Relaxed structures from a DFT study of HfCp(NMe2)3 adsorbed on a free monolayer of MoS2

They can include metastable forms and reference structures, such as a clean host or a free molecule. Learned potentials proposed many of the starting structures, and made any amorphous part.

A slab (C11H23HfMo16N3S32), relaxed in r2SCAN+rVV10 with the first atom held:
86
Lattice="12.6927 0 0 -6.3464 10.9922 0 0 0 27" pbc="T T F"
S 1.587 0.916 5
S 4.756 0.918 4.998
S 7.933 0.918 4.998
S 11.105 0.918 5.001
S -0.002 3.667 5.004
S 3.169 3.667 5.001
S 6.346 3.669 4.999
S 9.518 3.666 5.005
S -1.589 6.412 5.004
S 1.584 6.414 5.003
S 4.757 6.416 5
S 7.931 6.414 5.005
S -3.176 9.16 5.002
S -0.001 9.161 5.001
S 3.171 9.163 5
S 6.346 9.162 5.002
Mo -0.001 1.833 6.556
Mo 3.171 1.834 6.555
Mo 6.343 1.835 6.55
Mo 9.519 1.833 6.558
Mo -1.588 4.581 6.561
Mo 1.585 4.582 6.559
Mo 4.757 4.581 6.554
Mo 7.93 4.581 6.56
Mo -3.175 7.329 6.559
Mo -0.002 7.33 6.558
Mo 3.17 7.332 6.556
Mo 6.344 7.331 6.558
Mo -4.761 10.078 6.559
Mo -1.588 10.078 6.554
Mo 1.585 10.079 6.555
Mo 4.758 10.079 6.556
S 1.586 0.92 8.111
S 4.759 0.918 8.11
S 7.926 0.921 8.103
S 11.109 0.915 8.115
S -0.001 3.663 8.115
S 3.172 3.665 8.113
S 6.342 3.664 8.112
S 9.517 3.663 8.117
S -1.588 6.414 8.116
S 1.585 6.415 8.115
S 4.755 6.412 8.107
S 7.93 6.415 8.116
S -3.171 9.161 8.111
S -0.003 9.163 8.112
S 3.173 9.165 8.115
S 6.341 9.164 8.115
H -4.602 10.222 10.346
H 1.59 10.284 10.361
H 9.4 1.223 10.482
H 6.003 7.268 10.61
H 3.335 7.402 10.714
H 7.64 8.668 11.054
H 0.706 1.312 11.185
C -4.878 9.718 11.285
C 1.875 10.039 11.396
C 9.654 0.932 11.513
C 5.408 7.316 11.51
H 1.774 8.961 11.521
C 4 7.38 11.565
H 10.664 1.297 11.71
N 3.213 10.487 11.699
H -3.994 9.783 11.94
N 6.661 10.338 11.894
H 1.132 10.528 12.046
C 0.609 0.753 12.129
H 8.964 1.472 12.181
Hf 4.851 9.588 12.543
H 1.561 0.868 12.671
H -0.168 1.224 12.734
C 5.902 7.331 12.838
C 3.618 7.439 12.926
H 6.942 7.306 13.129
H 2.608 7.512 13.303
C 4.794 7.401 13.715
H 9.097 0.099 14.314
N 4.773 10.545 14.345
H 6.793 10.124 14.742
H 4.837 7.435 14.793
C 9.938 0.06 15.007
C 5.9 10.497 15.252
H 10.106 1.075 15.4
H -0.208 0.504 15.648
H 3.297 10.425 15.864
H 5.707 9.846 16.12

A slab (C11H23HfMo16N3S32), relaxed in r2SCAN+rVV10 with the first atom held:
86
Lattice="12.6927 0 0 -6.3464 10.9922 0 0 0 27" pbc="T T F"
S 1.587 0.916 5
S 4.765 0.918 5.003
S 7.934 0.92 5.007
S 11.106 0.917 5.006
S 0 3.666 5.003
S 3.176 3.668 5.001
S 6.348 3.666 5.011
S 9.518 3.666 5.009
S -1.588 6.412 5.003
S 1.591 6.413 5
S 4.764 6.413 5.006
S 7.934 6.412 5.009
S -3.171 9.162 5.005
S 0.002 9.164 5.001
S 3.177 9.163 5.004
S 6.348 9.161 5.006
Mo 0.002 1.833 6.557
Mo 3.175 1.834 6.552
Mo 6.347 1.834 6.564
Mo 9.521 1.834 6.563
Mo -1.586 4.582 6.56
Mo 1.588 4.582 6.558
Mo 4.76 4.581 6.563
Mo 7.933 4.582 6.567
Mo -3.171 7.33 6.561
Mo 0.002 7.329 6.552
Mo 3.176 7.331 6.558
Mo 6.349 7.33 6.563
Mo -4.758 10.079 6.559
Mo -1.583 10.079 6.56
Mo 1.59 10.078 6.559
Mo 4.762 10.078 6.562
S 1.594 0.922 8.109
S 4.757 0.921 8.117
S 7.934 0.916 8.118
S 11.111 0.918 8.118
S 0.002 3.664 8.114
S 3.171 3.66 8.114
S 6.344 3.665 8.124
S 9.522 3.666 8.12
S -1.582 6.415 8.115
S 1.587 6.417 8.109
S 4.76 6.415 8.117
S 7.935 6.416 8.12
S -3.171 9.163 8.115
S 0.005 9.157 8.108
S 3.175 9.162 8.116
S 6.35 9.164 8.118
H -1.187 10.217 10.304
H 1.649 4.773 10.356
H 4.036 4.791 10.539
H -4.683 10.387 10.673
H 6.291 1.371 10.789
H 0.276 1.676 10.764
H -2.606 9.742 11.243
C -1.643 10.245 11.306
C 1.59 4.379 11.383
H 0.666 3.81 11.469
C 0.657 1.135 11.618
C 3.939 4.399 11.564
C -4.954 10.925 11.57
N 2.749 3.579 11.705
N 4.577 0.609 11.788
C 5.895 1.222 11.807
H 4.848 3.837 11.786
H 1.515 5.258 12.044
H -0.985 9.65 11.959
H 3.91 5.268 12.24
H 6.616 0.584 12.342
H 5.881 2.187 12.317
Hf 2.985 1.699 12.51
C -4.622 10.559 12.898
C 0.531 1.518 12.976
H -4.049 9.694 13.196
H 0.035 2.403 13.345
C 1.186 0.544 13.769
N 3.842 2.281 14.271
H 2.901 4.154 14.375
H 4.905 0.491 14.536
H 1.272 0.554 14.845
C 3.469 3.47 15.009
C 4.613 1.379 15.101
H 4.357 4.006 15.376
H 5.531 1.863 15.468
H 2.853 3.233 15.891
H 4.05 1.048 15.989

A slab (C11H23HfMo16N3S32), relaxed in r2SCAN+rVV10 with the first atom held:
86
Lattice="12.6927 0 0 -6.3464 10.9922 0 0 0 27" pbc="T T F"
S 1.587 0.916 5
S 4.758 0.91 5
S 7.935 0.911 4.998
S 11.107 0.913 5
S 0 3.661 5.004
S 3.171 3.658 5.002
S 6.347 3.66 4.999
S 9.52 3.661 5.002
S -1.585 6.407 5.003
S 1.585 6.407 5.004
S 4.758 6.406 5
S 7.933 6.406 4.999
S -3.172 9.155 4.998
S 0 9.154 5.001
S 3.173 9.154 4.998
S 6.347 9.155 4.996
Mo 0 1.828 6.557
Mo 3.173 1.827 6.558
Mo 6.347 1.825 6.552
Mo 9.52 1.827 6.555
Mo -1.587 4.576 6.558
Mo 1.586 4.575 6.56
Mo 4.759 4.573 6.554
Mo 7.933 4.576 6.558
Mo -3.174 7.323 6.554
Mo -0.001 7.324 6.56
Mo 3.173 7.324 6.557
Mo 6.348 7.322 6.553
Mo -4.759 10.072 6.551
Mo -1.587 10.07 6.557
Mo 1.589 10.072 6.553
Mo 4.759 10.071 6.553
S 1.586 0.909 8.113
S 4.763 0.911 8.111
S 7.933 0.911 8.111
S 11.106 0.91 8.112
S -0.002 3.659 8.115
S 3.175 3.658 8.114
S 6.344 3.655 8.108
S 9.519 3.659 8.112
S -1.59 6.408 8.117
S 1.587 6.409 8.115
S 4.76 6.405 8.108
S 7.934 6.412 8.113
S -3.179 9.153 8.109
S 0.004 9.159 8.11
S 3.175 9.157 8.111
S 6.348 9.156 8.102
H 7.933 4.523 10.323
H -1.526 8.653 10.387
H -2.853 10.696 10.482
H 5.756 7.547 10.561
H 6.574 5.473 10.931
H 6.691 10.024 10.929
C 7.481 4.95 11.232
H -2.533 4.811 11.266
C -1.801 8.453 11.435
C 5.946 8.015 11.516
C -3.067 10.454 11.536
H -1.8 7.368 11.564
C 6.433 9.325 11.71
N -3.091 9.03 11.76
H -4.017 10.918 11.8
H 7.191 4.093 11.862
N 8.408 5.821 11.916
H -0.999 8.871 12.063
H -2.276 10.938 12.131
C 9.629 5.078 12.194
Hf -4.451 7.756 12.609
H 9.406 4.136 12.718
H -2.385 5.653 12.827
C 5.757 7.423 12.79
H 5.403 6.42 12.977
C 6.555 9.545 13.102
H -5.774 10.445 13.577
C 6.13 8.37 13.771
N -3.516 7.513 14.407
H -2.253 9.183 14.359
H 8.043 5.789 14.809
H 6.11 8.222 14.84
C -2.589 8.414 15.056
C 8.734 6.473 15.311
H -1.702 7.875 15.424
H -3.111 5.873 15.678
H -3.041 8.915 15.926
H 8.221 6.882 16.197

A slab (C11H23HfMo16N3S32), relaxed in r2SCAN+rVV10 with the first atom held:
86
Lattice="12.6927 0 0 -6.3464 10.9922 0 0 0 27" pbc="T T F"
S 1.587 0.916 5
S 4.759 0.915 4.998
S 7.931 0.914 5.001
S 11.106 0.917 4.998
S 0.002 3.664 5.001
S 3.173 3.665 5.002
S 6.344 3.663 4.996
S 9.523 3.662 4.995
S -1.585 6.413 5.001
S 1.587 6.412 5.004
S 4.759 6.413 5.002
S 7.933 6.415 4.996
S -3.174 9.159 4.999
S 0 9.159 5.003
S 3.169 9.159 5.002
S 6.345 9.16 4.999
Mo 7.936 4.579 6.545
Mo 0 1.832 6.555
Mo 3.174 1.831 6.555
Mo 6.345 1.832 6.554
Mo 9.519 1.833 6.553
Mo -1.586 4.579 6.555
Mo 1.587 4.58 6.558
Mo 4.761 4.58 6.557
Mo -3.173 7.329 6.555
Mo -0.001 7.328 6.559
Mo 3.173 7.328 6.559
Mo 6.347 7.328 6.556
Mo -4.76 10.075 6.555
Mo -1.589 10.075 6.555
Mo 1.584 10.076 6.559
Mo 4.757 10.077 6.552
S 1.589 0.914 8.108
S 4.756 0.911 8.11
S 7.932 0.919 8.112
S 11.105 0.916 8.11
S -0.001 3.662 8.113
S 3.174 3.663 8.113
S 6.353 3.667 8.104
S 9.518 3.664 8.108
S -1.588 6.411 8.112
S 1.586 6.411 8.115
S 4.762 6.412 8.114
S 7.935 6.406 8.105
S -3.174 9.162 8.114
S -0.004 9.16 8.116
S 3.173 9.162 8.113
S 6.341 9.164 8.106
H 5.344 2.455 10.331
H 7.896 8.078 10.293
H 6.298 0.242 10.548
H -2.369 7.875 10.644
H 0.348 0.3 10.778
H 1.901 2.471 10.768
C 4.933 2.371 11.35
C 7.8 8.473 11.317
H 6.942 9.142 11.333
H 4.027 2.973 11.388
C 5.928 0.251 11.586
C 1.593 1.921 11.645
C 0.774 0.773 11.651
N 4.686 0.994 11.704
C -2.586 8.178 11.681
N -3.681 9.132 11.742
H -0.533 10.208 11.909
H 5.68 2.829 12.018
H 7.572 7.606 11.958
H -1.672 8.585 12.114
H 6.721 0.702 12.204
H -2.832 7.261 12.24
Hf 3.06 0.013 12.504
C 0.627 0.344 12.993
C 1.956 2.207 12.984
H 2.591 3.016 13.313
H 6.417 10.474 13.329
C 1.352 1.236 13.819
N -2.392 10.395 14.237
H 5.266 1.034 14.373
H -3.572 8.674 14.464
H 1.442 1.178 14.893
C 4.891 0.213 14.987
C -2.878 9.292 15.039
H -0.592 10.609 15.321
H -2.051 8.649 15.375
H 4.434 0.645 15.892
H -3.402 9.638 15.945

The free adsorbate (C11H23HfN3), relaxed in r2SCAN+rVV10:
38
C11H23HfN3
Hf -0.024 -0.33 -0.057
C 0.473 -2.55 -1.248
C 1.122 -2.585 0.011
C 0.126 -2.582 1.015
C -1.138 -2.541 0.374
C -0.92 -2.528 -1.022
H 0.952 -2.541 -2.215
H 2.189 -2.595 0.175
H 0.296 -2.595 2.081
H -2.096 -2.516 0.873
H -1.681 -2.483 -1.785
C 2.077 1.846 -0.315
N 1.733 0.495 -0.731
C 2.781 -0.018 -1.588
H 3.052 1.869 0.196
H 2.151 2.527 -1.177
H 1.33 2.247 0.372
H 2.576 -1.039 -1.902
H 2.895 0.594 -2.495
H 3.756 -0.009 -1.076
C -1.285 1.291 2.342
N -0.17 0.575 1.765
C 0.896 0.394 2.727
H -2.069 1.435 1.598
H -1.72 0.754 3.2
H -0.977 2.281 2.711
H 0.572 -0.188 3.604
H 1.746 -0.128 2.274
H 1.27 1.36 3.098
C -2.944 0.145 -1.228
N -1.585 0.582 -1.006
C -1.39 1.91 -1.56
H -3.181 0.074 -2.302
H -3.127 -0.83 -0.776
H -3.665 0.852 -0.791
H -0.365 2.255 -1.41
H -2.064 2.643 -1.091
H -1.59 1.93 -2.642
